Relaxed surfaces of Li11S16Sb3TaRb (P-1)

Miller indices refer to the conventional cell with roughly a = 7.9 Å, b = 6.4 Å, c = 29.4 Å, alpha = 89.0°, beta = 93.9°, gamma = 89.9°. A slab's termination, or an adsorbate's site, needn't be the most stable one. Unless it was free, the lattice is the bulk crystal's, which may come from another functional.

A (110) slab (110 Li, 10 Rb, 160 S, 30 Sb and 10 Ta atoms), relaxed in PBEsol with the first 102 atoms held:
320
Lattice="10.1219 0 0 -1.8358 29.3153 0 0 0 42.3172" pbc="T T F"
S 9.248 1.141 17.243
S 1.989 21.272 17.335
S 4.186 5.772 17.387
S 7.087 23.486 17.419
S 9.288 7.915 17.458
S 2.038 28.097 17.563
S 4.115 12.627 17.737
Li 3.724 1.219 17.808
Li -1.071 17.895 17.875
Li 8.78 5.601 17.985
Li 3.696 8.092 18
Li 4.062 20.086 18.017
Rb 9.121 13.831 18.142
Li -1.005 24.695 18.183
Li 4.027 26.819 18.275
S 5.791 2.181 18.512
S 3.489 17.797 18.546
S 0.752 4.634 18.579
S 8.618 20.166 18.637
S 5.809 8.98 18.718
S 0.817 11.349 18.809
S 3.554 24.513 18.776
S -1.485 26.966 18.842
Li 0.278 2.327 19.079
Li 5.31 4.451 19.172
Rb 5.306 15.316 19.212
Li 0.244 9.061 19.337
Li 0.61 21.054 19.355
Li 5.647 23.546 19.37
Li 5.376 11.251 19.479
Li 0.582 27.928 19.547
S 0.19 16.519 19.617
S 2.268 1.05 19.791
S 7.34 5.661 19.936
S 5.14 21.232 19.897
S 2.316 7.875 20.019
S 0.12 23.375 19.967
S 5.179 28.005 20.112
Ta 2.103 17.558 20.308
Li 6.893 1.132 20.355
Sb 7.107 20.071 20.444
Li 1.804 5.551 20.518
S 7.187 12.691 20.514
Li 6.909 7.966 20.591
Sb 2.086 24.483 20.616
Sb 7.166 26.889 20.68
S 6.626 17.836 20.923
S 8.879 2.316 20.99
Li 1.589 11.757 20.967
S 3.788 4.315 21.082
S 1.621 19.648 21.095
S 8.826 9.33 21.222
S 6.659 24.662 21.235
S 1.567 26.662 21.327
S 3.821 11.142 21.395
Li 8.858 17.221 21.351
Sb 3.281 2.089 21.638
Sb 8.361 4.494 21.701
Li 3.538 21.012 21.726
S 3.259 16.287 21.803
Li 8.643 23.427 21.799
Sb 3.34 8.907 21.873
Ta 8.344 11.42 22.01
Li 3.554 27.846 21.962
S 5.268 0.972 22.206
S 0.205 5.603 22.35
S 8.131 21.103 22.298
S 5.307 7.746 22.42
S 3.107 23.317 22.381
S 8.179 27.928 22.526
S 0.134 12.459 22.7
Li 9.865 1.05 22.77
Li 5.07 17.727 22.838
Li 4.8 5.432 22.947
Li -0.285 7.923 22.963
Li 0.081 19.917 22.98
Rb 5.14 13.662 23.105
Li 5.136 24.527 23.145
Li 0.047 26.651 23.238
S 1.81 2.012 23.475
S 6.893 4.465 23.541
S -0.492 17.629 23.508
S 4.638 19.997 23.6
S 1.829 8.812 23.68
S -0.427 24.344 23.738
S 6.958 11.18 23.771
S 4.656 26.797 23.805
Li 6.419 2.159 24.042
Li 1.33 4.283 24.134
Rb 1.326 15.147 24.175
Li 6.385 8.892 24.3
Li 6.751 20.886 24.317
Li 1.667 23.377 24.333
Li 1.396 11.082 24.442
Li 6.723 27.759 24.51
S 6.332 16.351 24.58
S 8.409 0.881 24.754
S 3.359 5.492 24.899
S 1.159 21.063 24.859
S 6.261 23.206 24.93
S 8.457 7.706 24.982
S 1.199 27.837 25.074
S 1.036 17.357 8.6
S 1.031 25.002 8.856
S 6.062 27.374 8.87
S 6.529 19.933 9.096
Rb 2.124 14.158 9.407
Li 6.26 25.083 9.4
Li 0.798 27.355 9.424
Li 2.387 19.026 9.567
S 5.449 6.071 9.874
S 2.966 21.406 9.927
S 0.304 8.149 10.03
S 0.961 0.74 10.053
S 8.153 16.139 10.149
S 7.859 23.515 10.166
Li 2.593 23.791 10.219
S 2.652 28.509 10.342
Li 8.073 21.098 10.437
Ta -0.084 17.342 10.536
Li 7.469 28.583 10.472
S 5.118 13.117 10.715
Li 6.603 17.862 10.672
Sb 4.921 20.328 10.705
Sb -0.339 24.762 10.718
Sb 4.641 27.342 10.705
Li -0.242 5.924 10.771
Li 4.905 8.126 10.845
Li 4.594 1.621 10.897
S 6.67 2.689 10.938
S 1.646 4.414 10.97
Li 7.182 14.244 11.096
S 4.111 18.16 11.093
S 6.727 9.726 11.204
S 4.418 25.008 11.189
S -0.437 19.512 11.284
S -0.806 27.021 11.27
S 1.245 11.507 11.379
Li 8.973 10.782 11.541
Sb 6.243 4.883 11.66
Sb 1.235 2.278 11.795
Sb 1.269 9.205 11.825
Li 1.316 21.152 11.786
S 1.245 16.246 12.015
Li 6.33 23.685 12.096
Ta 6.1 11.689 12.168
S 0.941 23.561 12.325
Li 1.069 28.393 12.283
S 8.247 5.838 12.507
S 6.089 21.322 12.514
S 5.877 28.357 12.455
S 3.211 8.077 12.553
S 3.18 1.393 12.803
Li 7.509 1.552 12.81
Li 2.614 5.689 12.812
S 8.05 12.723 12.775
Li 7.723 8.15 12.966
Li 2.82 17.9 13.142
Li 2.937 24.853 13.248
Rb 2.976 13.854 13.27
S 6.996 17.688 13.348
Li 8.095 19.798 13.273
Li 7.907 27.072 13.328
S 9.7 2.149 13.491
S 4.762 4.982 13.533
S -0.333 9.182 13.627
S 2.494 20.29 13.684
S 7.541 24.746 13.817
S 2.417 27.119 13.839
S 4.712 11.376 13.921
Li 9.322 4.461 14.192
Rb -0.955 15.462 14.221
Li 4.355 2.781 14.31
Li -0.484 23.672 14.368
Li 4.198 9.107 14.489
Li 4.602 21.178 14.466
Li -0.633 11.377 14.575
Li 4.478 28.162 14.561
S 6.192 1.257 14.86
S 1.203 5.774 14.913
S 3.977 16.561 14.918
S -1.003 21.358 14.872
S 6.329 8.028 15.047
S 4.127 23.545 14.974
S -0.968 28.168 15.152
Ta 5.952 17.621 15.34
Li 0.765 1.321 15.373
Li 5.793 5.725 15.528
Li 0.679 8.091 15.526
Sb 0.975 20.238 15.484
S 1.026 12.894 15.61
Sb 6.075 24.675 15.668
Sb 1.009 27.042 15.732
S 0.366 18.021 15.891
Li 5.586 11.927 16.005
S 2.726 2.501 16.074
S 7.78 4.479 16.112
S 5.628 19.758 16.115
S 2.594 9.467 16.286
S 0.517 24.8 16.25
S 5.525 26.86 16.322
S 7.818 11.31 16.423
Li 2.446 17.17 16.586
Sb 7.269 2.268 16.684
Sb 2.21 4.684 16.732
Li 7.519 21.152 16.74
S 7.252 16.42 16.784
Li 2.517 23.594 16.83
Sb 7.324 9.073 16.901
Li 7.517 28.036 17.017
Ta 2.202 11.58 17.053
Li 2.93 0.942 25.3
Ta 8.245 17.398 25.264
Sb 3.123 19.905 25.416
Li 7.93 5.384 25.487
S 3.195 12.558 25.533
Li 2.927 7.825 25.577
Sb 8.237 24.294 25.585
Sb 3.177 26.71 25.633
Li 8 11.807 25.731
S 2.628 17.668 25.894
S 4.922 2.118 25.995
S 7.852 19.511 26.031
S -0.192 4.178 26.067
S 4.819 9.22 26.202
S 2.667 24.499 26.205
S 7.721 26.477 26.243
Li 4.861 17.051 26.312
S -0.041 10.957 26.426
Sb 9.437 1.936 26.585
Sb 4.371 4.303 26.649
S -0.702 16.084 26.707
Sb 9.471 8.74 26.833
Li -0.354 20.887 26.791
Li 4.654 23.253 26.789
Li -0.44 27.657 26.944
Ta 4.495 11.357 26.977
S 1.293 0.809 27.165
S 6.319 5.432 27.343
S 4.117 20.95 27.271
S 1.328 7.62 27.445
S 6.47 12.416 27.399
S -0.878 23.204 27.404
S 4.255 27.721 27.458
Li 0.958 17.6 27.742
Li 5.969 0.816 27.756
Li 6.249 19.871 27.828
Li 0.809 5.306 27.949
Li 5.844 7.8 27.851
Li 6.092 26.197 28.007
Rb 1.28 13.516 28.096
Li 1.125 24.517 28.126
S 5.735 17.601 28.396
S 8.03 1.859 28.479
S 2.906 4.232 28.501
S 7.952 8.688 28.633
S 0.658 19.796 28.69
S 5.685 23.995 28.785
S 0.747 26.829 28.826
Li 2.54 1.906 28.99
Li 2.352 9.18 29.045
S 3.451 11.29 28.969
Rb 7.471 15.124 29.047
Li 7.51 4.125 29.069
Li 7.627 11.078 29.175
Li 2.723 20.827 29.351
S 2.397 16.255 29.542
Li 7.833 23.289 29.505
Li 2.938 27.426 29.507
S 7.266 27.584 29.514
S 4.358 7.656 29.804
S 7.236 20.9 29.764
S 2.199 23.14 29.811
S 4.57 0.62 29.862
Li 9.378 0.585 30.034
S 9.506 5.416 29.992
Ta 4.347 17.289 30.15
Li 4.117 5.293 30.221
S 9.202 12.731 30.302
Li 9.131 7.826 30.531
Sb -0.944 19.773 30.493
Sb -0.91 26.7 30.522
Sb 4.204 24.095 30.658
Li 1.474 18.195 30.776
S -0.92 17.471 30.938
S 1.131 1.957 31.047
S 0.762 9.466 31.033
S 6.029 3.97 31.128
S 3.72 19.252 31.113
S 6.336 10.817 31.224
Li 3.265 14.734 31.221
S -1.321 24.564 31.347
S 3.777 26.289 31.379
Li 5.853 27.357 31.42
Li 5.542 20.852 31.473
Li 0.567 23.053 31.546
Sb 5.805 1.636 31.612
Sb 0.664 4.216 31.599
Sb 5.526 8.65 31.613
Li 3.844 11.116 31.645
S 5.329 15.861 31.602
Li 2.978 0.395 31.845
Ta 0.409 11.635 31.781
Li 2.374 7.88 31.88
S 7.794 0.469 31.975
Li 7.854 5.187 32.098
S 2.587 5.463 32.151
S 2.294 12.839 32.168
S 0.021 20.829 32.287
S -0.636 28.238 32.264
S 7.481 7.572 32.39
S 4.998 22.906 32.443
Li 8.06 9.952 32.75
Li 9.649 1.623 32.893
Li 4.187 3.895 32.918
Rb 8.323 14.82 32.91
S 3.917 9.045 33.221
S 4.385 1.604 33.447
S 9.416 3.976 33.461
S -0.711 11.621 33.717
